Relaxed structures: P41212 Ti5Si4(001) on I4/mmm Ca4Bi2O(001)

1 cell of Ti5Si4(001) on 2 of Ca4Bi2O(001), with [010] along [1-10]; the film is strained by +0.0% and +0.0% in the plane and +0.1% along its normal. The learned potential PET-MAD placed the film on the substrate, for up to three pairs of terminations. DFT then relaxed up to 6 Å on each side of the interface, with the rest of the substrate held and the rest of the film rigid, and the same atoms of each slab alone.

The interface (12 Bi, 24 Ca, 6 O, 16 Si and 20 Ti atoms), relaxed in r2SCAN+rVV10:
78
Lattice="4.7218 4.7218 0 -4.7218 4.7218 0 0 0 50.4" pbc="T T F"
Ca -0.003 4.722 7.603
Ca 4.719 4.722 7.603
Bi 2.355 2.361 7.746
Bi 2.355 7.083 7.746
Ca 0 2.36 10.129
Ca -2.363 4.721 10.128
O -0.001 4.72 10.064
Ca 2.358 4.721 10.128
O 4.721 4.72 10.064
Ca -0.001 7.082 10.129
Bi -2.361 2.361 12.447
Bi 2.361 2.361 12.447
Ca 0 0 12.819
Ca 0 4.722 12.819
Ca -2.361 2.361 15.676
Ca 2.361 2.361 15.676
Bi 0 0 16.048
Bi 0 4.722 16.048
O -2.361 2.361 18.364
Ca 0 2.361 18.364
O 2.361 2.361 18.364
Ca -2.361 4.722 18.364
Ca 2.361 4.722 18.364
Ca 0 7.083 18.364
Bi 0 0 20.68
Bi 0 4.722 20.68
Ca -2.361 2.361 21.052
Ca 2.361 2.361 21.052
Ca 0 0 23.91
Ca 0 4.722 23.91
Bi -2.361 2.361 24.281
Bi 2.361 2.361 24.281
O -0.006 0.006 26.37
Ca -0.009 2.353 26.544
O 0.008 4.721 26.512
Ca 2.372 4.732 26.544
Ca 0.011 7.096 26.544
Ca -2.372 4.716 26.555
Bi -2.345 7.085 28.757
Bi -2.386 2.402 28.962
Ca 0.075 4.686 29.375
Ca 4.59 4.734 29.653
Ti -2.326 6.309 31.417
Ti -2.358 3.141 31.85
Si 0.323 2.904 31.962
Si -0.283 7.672 32.258
Ti -0.05 5.246 32.795
Ti -0.028 0.585 32.94
Si 2.328 5.866 33.473
Si -2.364 4.97 33.598
Ti 2.343 2.999 33.907
Ti -0.742 3.007 34.368
Ti 0.939 7.749 34.795
Si 0.897 4.901 35.132
Si 0.92 1.108 35.315
Ti 3.271 5.43 35.837
Ti -1.413 5.392 35.928
Si -1.033 7.758 36.458
Si -1.929 3.031 36.639
Ti 0.889 3.045 37.019
Ti 0.889 6.109 37.412
Ti -3.837 4.481 37.801
Si 2.798 4.483 38.163
Si -1.038 4.474 38.357
Ti -1.437 2.075 38.932
Ti -1.41 6.834 38.883
Si 0.915 1.677 39.533
Si 0.899 7.348 39.666
Ti 0.967 4.493 39.992
Ti 3.981 4.495 40.431
Ti -2.383 4.502 40.946
Si 2.377 2.517 41.224
Si 2.37 6.469 41.289
Ti 0.003 2.1 41.941
Ti -0.022 6.894 42.007
Si -0.224 4.489 42.46
Ti 2.334 4.478 42.755
Si -4.505 4.507 42.85

The strained slab of P41212 Ti5Si4(001) alone (16 Si and 20 Ti atoms), relaxed in r2SCAN+rVV10:
36
Lattice="4.7218 4.7218 0 -4.7218 4.7218 0 0 0 25.6" pbc="T T F"
Ti -2.345 6.26 7.089
Si 0.296 2.947 7.523
Ti -2.381 3.141 7.691
Si -0.291 7.701 7.832
Ti -0.046 5.28 8.414
Ti -0.022 0.622 8.526
Si 2.338 5.817 9.143
Si -2.356 5.026 9.273
Ti 2.341 3.001 9.493
Ti -0.751 3.019 9.997
Ti 0.949 7.764 10.434
Si 0.887 4.903 10.776
Si 0.907 1.123 10.953
Ti 3.266 5.442 11.498
Ti -1.42 5.411 11.588
Si -1.027 7.773 12.105
Si -1.927 3.043 12.282
Ti 0.886 3.055 12.664
Ti 0.887 6.12 13.057
Ti -3.84 4.492 13.447
Si 2.795 4.494 13.809
Si -1.041 4.485 14.003
Ti -1.413 6.844 14.529
Ti -1.44 2.086 14.578
Si 0.912 1.688 15.179
Si 0.896 7.359 15.312
Ti 0.964 4.504 15.638
Ti 3.978 4.506 16.077
Ti -2.386 4.513 16.592
Si 2.374 2.528 16.87
Si 2.367 6.48 16.934
Ti 0 2.11 17.587
Ti -0.025 6.905 17.653
Si -0.227 4.5 18.106
Ti 2.331 4.488 18.401
Si -4.508 4.518 18.496

The interface (12 Bi, 24 Ca, 6 O, 16 Si and 20 Ti atoms), relaxed in r2SCAN+rVV10:
78
Lattice="4.7218 4.7218 0 -4.7218 4.7218 0 0 0 50.4" pbc="T T F"
Ca -0.003 4.722 7.669
Ca 4.719 4.722 7.669
Bi 2.355 2.361 7.813
Bi 2.355 7.083 7.813
O -0.001 4.72 10.131
O 4.721 4.72 10.131
Ca 0 2.36 10.196
Ca -2.363 4.721 10.194
Ca 2.358 4.721 10.194
Ca -0.001 7.082 10.196
Bi -2.361 2.361 12.514
Bi 2.361 2.361 12.514
Ca 0 0 12.885
Ca 0 4.722 12.885
Ca -2.361 2.361 15.743
Ca 2.361 2.361 15.743
Bi 0 0 16.114
Bi 0 4.722 16.114
O -2.361 2.361 18.43
Ca 0 2.361 18.43
O 2.361 2.361 18.43
Ca -2.361 4.722 18.43
Ca 2.361 4.722 18.43
Ca 0 7.083 18.43
Bi 0 0 20.747
Bi 0 4.722 20.747
Ca -2.361 2.361 21.118
Ca 2.361 2.361 21.118
Ca 0 0 23.976
Ca 0 4.722 23.976
Bi -2.361 2.361 24.347
Bi 2.361 2.361 24.347
O 0.006 0.017 26.477
O -0.007 4.73 26.461
Ca -0.001 2.373 26.615
Ca -2.361 4.735 26.607
Ca 2.359 4.737 26.607
Ca 0.001 7.091 26.57
Bi 2.307 7.089 28.866
Bi 2.399 2.416 29.017
Ca 0.052 9.305 29.505
Ca -0.077 4.739 29.639
Si 0.328 2.061 31.201
Ti 2.459 6.749 31.675
Ti 2.372 3.739 31.81
Si 0.475 5.354 32.507
Ti -2.485 5.466 32.488
Si -0.449 0.535 32.755
Ti -0.06 7.649 33.33
Ti -0.021 3.018 33.441
Si -2.394 3.385 33.956
Si 2.355 2.605 34.139
Ti 2.334 5.338 34.502
Ti -0.769 5.342 34.856
Ti -3.81 5.349 35.274
Si 0.882 7.23 35.659
Si 0.896 3.445 35.848
Ti -1.467 3.042 36.37
Ti -1.43 7.735 36.449
Si 3.685 5.373 36.993
Si -1.953 5.367 37.163
Ti 0.885 5.385 37.54
Ti 0.885 8.456 37.924
Ti 0.876 2.091 38.325
Si -1.914 2.106 38.692
Si -1.058 6.822 38.85
Ti 3.298 4.464 39.423
Ti -1.458 4.415 39.485
Si 0.905 4.019 40.065
Si -3.828 4.958 40.207
Ti 0.938 6.833 40.447
Ti -0.704 2.122 41.002
Ti -2.344 6.866 41.271
Si 2.304 4.976 41.808
Si -2.432 3.949 41.893
Ti -0.079 4.458 42.405
Ti -0.102 9.228 42.48
Si -0.246 6.841 42.785

The strained slab of P41212 Ti5Si4(001) alone (16 Si and 20 Ti atoms), relaxed in r2SCAN+rVV10:
36
Lattice="4.7218 4.7218 0 -4.7218 4.7218 0 0 0 25.6" pbc="T T F"
Si 0.252 2.068 6.946
Ti 2.434 6.787 7.649
Ti 2.301 3.749 7.695
Si 0.427 5.349 8.325
Ti -2.516 5.528 8.394
Si -0.442 0.562 8.632
Ti -0.071 7.646 9.216
Ti -0.048 3.019 9.329
Si -2.414 3.433 9.849
Si 2.337 2.657 10.018
Ti 2.337 5.386 10.367
Ti -0.785 5.378 10.732
Ti -3.832 5.386 11.16
Si 0.864 7.258 11.546
Si 0.879 3.484 11.727
Ti -1.483 3.077 12.254
Ti -1.447 7.771 12.33
Si 3.667 5.408 12.876
Si -1.971 5.401 13.046
Ti 0.866 5.419 13.424
Ti 0.867 8.49 13.807
Ti 0.857 2.125 14.208
Si -1.933 2.141 14.575
Si -1.076 6.856 14.734
Ti 3.279 4.498 15.306
Ti -1.477 4.449 15.368
Si 0.886 4.054 15.948
Si -3.847 4.992 16.09
Ti 0.919 6.868 16.33
Ti -0.723 2.157 16.885
Ti -2.362 6.9 17.154
Si 2.285 5.01 17.691
Si -2.45 3.983 17.776
Ti -0.098 4.492 18.288
Ti -0.121 9.262 18.363
Si -0.264 6.875 18.669

The interface (12 Bi, 24 Ca, 6 O, 16 Si and 20 Ti atoms), relaxed in r2SCAN+rVV10:
78
Lattice="4.7218 4.7218 0 -4.7218 4.7218 0 0 0 50.4" pbc="T T F"
Ca -0.003 4.722 7.549
Ca 4.719 4.722 7.549
Bi 2.355 2.361 7.693
Bi 2.355 7.083 7.693
O -0.001 4.72 10.011
O 4.721 4.72 10.011
Ca 0 2.36 10.076
Ca -2.363 4.721 10.074
Ca 2.358 4.721 10.074
Ca -0.001 7.082 10.076
Bi -2.361 2.361 12.394
Bi 2.361 2.361 12.394
Ca 0 0 12.765
Ca 0 4.722 12.765
Ca -2.361 2.361 15.623
Ca 2.361 2.361 15.623
Bi 0 0 15.994
Bi 0 4.722 15.994
O -2.361 2.361 18.311
Ca 0 2.361 18.311
O 2.361 2.361 18.311
Ca -2.361 4.722 18.311
Ca 2.361 4.722 18.311
Ca 0 7.083 18.311
Bi 0 0 20.627
Bi 0 4.722 20.627
Ca -2.361 2.361 20.998
Ca 2.361 2.361 20.998
Ca 0 0 23.856
Ca 0 4.722 23.856
Bi -2.361 2.361 24.227
Bi 2.361 2.361 24.227
O 0 0.05 26.49
Ca 0.001 2.371 26.484
Ca -2.372 4.739 26.512
O -0.002 4.707 26.479
Ca 2.369 4.74 26.513
Ca -0.002 7.112 26.543
Bi -2.26 7.12 28.945
Ca -0.004 4.662 28.953
Bi 2.253 7.113 28.955
Ca 0.001 0.178 29.119
Ti -0.021 7.17 31.461
Si -0.043 4.502 31.707
Si -0.03 0.368 32.003
Ti 2.285 4.978 32.281
Ti -2.357 4.938 32.356
Si -1.993 7.302 33.059
Si 1.925 7.296 33.141
Ti -0.055 2.546 33.498
Ti -0.049 5.713 33.954
Ti -0.046 8.665 34.411
Si 1.84 4.056 34.677
Si -1.964 4.037 34.824
Ti -2.358 6.396 35.43
Ti 2.323 6.368 35.49
Si -0.033 1.249 36.014
Si -0.042 6.864 36.231
Ti -0.029 4.049 36.543
Ti 3.031 4.056 36.979
Ti -3.322 4.059 37.365
Si 1.406 2.148 37.744
Si 1.393 5.981 37.921
Ti -0.97 1.632 38.427
Ti -1.001 6.393 38.516
Si -1.389 4.036 39.07
Si -0.461 8.775 39.241
Ti 1.429 4.006 39.591
Ti -3.295 5.675 40.022
Ti 1.443 7.328 40.483
Si -0.556 2.565 40.742
Si -1.377 7.311 40.876
Ti -0.909 4.949 41.496
Ti 3.865 4.976 41.59
Si 1.473 5.245 42.147
Ti 1.308 2.613 42.349
Si -3.219 4.631 42.463
Ti -1.788 2.562 42.924

The strained slab of P41212 Ti5Si4(001) alone (16 Si and 20 Ti atoms), relaxed in r2SCAN+rVV10:
36
Lattice="4.7218 4.7218 0 -4.7218 4.7218 0 0 0 25.6" pbc="T T F"
Si -0.038 4.769 7.019
Ti -0.009 7.371 7.167
Si -0.022 0.488 7.467
Ti 2.276 5.051 7.912
Ti -2.337 5.008 7.977
Si -2.013 7.374 8.633
Si 1.952 7.369 8.727
Ti -0.057 2.683 8.964
Ti -0.046 5.764 9.498
Ti -0.036 8.737 9.975
Si 1.829 4.11 10.263
Si -1.943 4.091 10.407
Ti -2.352 6.445 11.004
Ti 2.335 6.417 11.065
Si -0.024 1.313 11.58
Si -0.033 6.912 11.788
Ti -0.026 4.108 12.134
Ti 3.04 4.109 12.55
Ti -3.313 4.112 12.936
Si 1.415 2.201 13.315
Si 1.402 6.034 13.492
Ti -0.96 1.685 13.998
Ti -0.992 6.445 14.087
Si -1.38 4.089 14.64
Si -0.452 8.827 14.812
Ti 1.438 4.059 15.162
Ti -3.286 5.728 15.592
Ti 1.452 7.381 16.053
Si -0.547 2.618 16.313
Si -1.367 7.364 16.447
Ti -0.9 5.001 17.066
Ti 3.874 5.028 17.161
Si 1.482 5.298 17.718
Ti 1.317 2.666 17.919
Si -3.209 4.684 18.034
Ti -1.779 2.615 18.495
